Relaxed surfaces of ScPZrAs (P4/nmm)

Miller indices refer to the conventional cell with roughly a = 3.8 Å, c = 10.8 Å. A slab's termination, or an adsorbate's site, needn't be the most stable one. Unless it was free, the lattice is the bulk crystal's, which may come from another functional.

A (001) slab (2 As, 2 P, 2 Sc and 2 Zr atoms), relaxed in RPBE:
8
Lattice="3.8187 0 0 0 3.8187 0 0 0 23.1571" pbc="T T F"
As 0.955 0.955 7.398
Sc 2.864 2.864 7.699
Zr 0.955 0.955 10.276
P 2.864 2.864 10.256
P 0.955 0.955 12.901
Zr 2.864 2.864 12.881
Sc 0.955 0.955 15.458
As 2.864 2.864 15.759

A (001) slab with H added as an adsorbate (8 As, 1 H, 8 P, 8 Sc and 8 Zr atoms), relaxed in RPBE with the first 16 atoms held:
33
Lattice="7.6374 0 0 0 7.6374 0 0 0 23.1571" pbc="T T F"
As 0.955 0.955 6.148
As 4.773 0.955 6.148
As 0.955 4.773 6.148
As 4.773 4.773 6.148
Sc 2.864 2.864 6.449
Sc 6.683 2.864 6.449
Sc 2.864 6.683 6.449
Sc 6.683 6.683 6.449
Zr 0.955 0.955 9.026
Zr 4.773 0.955 9.026
P 2.864 2.864 9.006
P 6.683 2.864 9.006
Zr 0.955 4.773 9.026
Zr 4.773 4.773 9.026
P 2.864 6.683 9.006
P 6.683 6.683 9.006
P 0.956 0.951 11.643
Zr 2.866 2.864 11.629
Zr 6.698 2.864 11.603
P 0.956 4.777 11.643
Zr 2.87 6.683 11.611
Zr 6.677 6.683 11.621
P 4.777 0.957 11.654
P 4.777 4.771 11.654
Sc 0.964 0.939 14.172
Sc 4.73 0.877 14.197
Sc 0.964 4.789 14.172
Sc 4.73 4.851 14.197
As 2.885 2.864 14.524
As 6.556 2.864 14.543
As 2.821 6.683 14.538
As 6.689 6.683 14.534
H 0.345 2.864 15.299

A (001) slab with H added as an adsorbate (8 As, 1 H, 8 P, 8 Sc and 8 Zr atoms), relaxed in RPBE with the first 16 atoms held:
33
Lattice="7.6374 0 0 0 7.6374 0 0 0 23.1571" pbc="T T F"
As 0.955 0.955 6.148
As 4.773 0.955 6.148
As 0.955 4.773 6.148
As 4.773 4.773 6.148
Sc 2.864 2.864 6.449
Sc 6.683 2.864 6.449
Sc 2.864 6.683 6.449
Sc 6.683 6.683 6.449
Zr 0.955 0.955 9.026
Zr 4.773 0.955 9.026
P 2.864 2.864 9.006
P 6.683 2.864 9.006
Zr 0.955 4.773 9.026
Zr 4.773 4.773 9.026
P 2.864 6.683 9.006
P 6.683 6.683 9.006
P 0.956 0.956 11.648
P 4.779 0.965 11.643
Zr 2.85 2.85 11.584
Zr 6.685 2.88 11.627
P 0.965 4.779 11.643
Zr 2.88 6.685 11.627
Zr 6.678 6.678 11.612
P 4.769 4.769 11.667
Sc 0.965 0.965 14.176
Sc 4.86 0.956 14.173
Sc 0.956 4.86 14.173
Sc 4.854 4.854 14.216
As 6.73 2.906 14.521
As 2.906 6.73 14.521
As 6.724 6.724 14.545
As 2.932 2.932 14.575
H 2.205 2.205 15.758

A (001) slab with H added as an adsorbate (8 As, 1 H, 8 P, 8 Sc and 8 Zr atoms), relaxed in RPBE with the first 16 atoms held:
33
Lattice="7.6374 0 0 0 7.6374 0 0 0 23.1571" pbc="T T F"
As 0.955 0.955 6.148
As 4.773 0.955 6.148
As 0.955 4.773 6.148
As 4.773 4.773 6.148
Sc 2.864 2.864 6.449
Sc 6.683 2.864 6.449
Sc 2.864 6.683 6.449
Sc 6.683 6.683 6.449
Zr 0.955 0.955 9.026
Zr 4.773 0.955 9.026
P 2.864 2.864 9.006
P 6.683 2.864 9.006
Zr 0.955 4.773 9.026
Zr 4.773 4.773 9.026
P 2.864 6.683 9.006
P 6.683 6.683 9.006
Zr 2.864 2.864 11.519
Zr 6.683 2.864 11.636
Zr 2.864 6.683 11.636
Zr 6.683 6.683 11.616
P 0.962 0.962 11.657
P 4.766 0.962 11.657
P 0.962 4.766 11.657
P 4.766 4.766 11.657
Sc 0.926 0.926 14.202
Sc 4.802 0.926 14.202
Sc 0.926 4.802 14.202
Sc 4.802 4.802 14.202
As 6.683 2.864 14.516
As 2.864 6.683 14.516
As 6.683 6.683 14.547
As 2.864 2.864 14.799
H 2.864 2.864 16.338

A (001) slab with CO added as an adsorbate (8 As, 1 C, 1 O, 8 P, 8 Sc and 8 Zr atoms), relaxed in RPBE with the first 16 atoms held:
34
Lattice="7.6374 0 0 0 7.6374 0 0 0 23.1571" pbc="T T F"
As 0.955 0.955 6.148
As 4.773 0.955 6.148
As 0.955 4.773 6.148
As 4.773 4.773 6.148
Sc 2.864 2.864 6.449
Sc 6.683 2.864 6.449
Sc 2.864 6.683 6.449
Sc 6.683 6.683 6.449
Zr 0.955 0.955 9.026
Zr 4.773 0.955 9.026
P 2.864 2.864 9.006
P 6.683 2.864 9.006
Zr 0.955 4.773 9.026
Zr 4.773 4.773 9.026
P 2.864 6.683 9.006
P 6.683 6.683 9.006
P 0.955 0.955 11.643
P 4.774 0.954 11.648
Zr 2.845 2.845 11.631
Zr 6.702 2.845 11.631
P 0.955 4.773 11.648
P 4.774 4.773 11.647
Zr 2.845 6.701 11.631
Zr 6.702 6.702 11.631
Sc 4.773 0.954 14.199
Sc 0.955 4.773 14.199
Sc 4.773 4.773 14.199
Sc 0.955 0.955 14.257
As 2.872 2.872 14.506
As 6.674 2.872 14.506
As 2.872 6.674 14.506
As 6.675 6.674 14.506
C 0.946 0.964 16.611
O 0.94 0.972 17.757
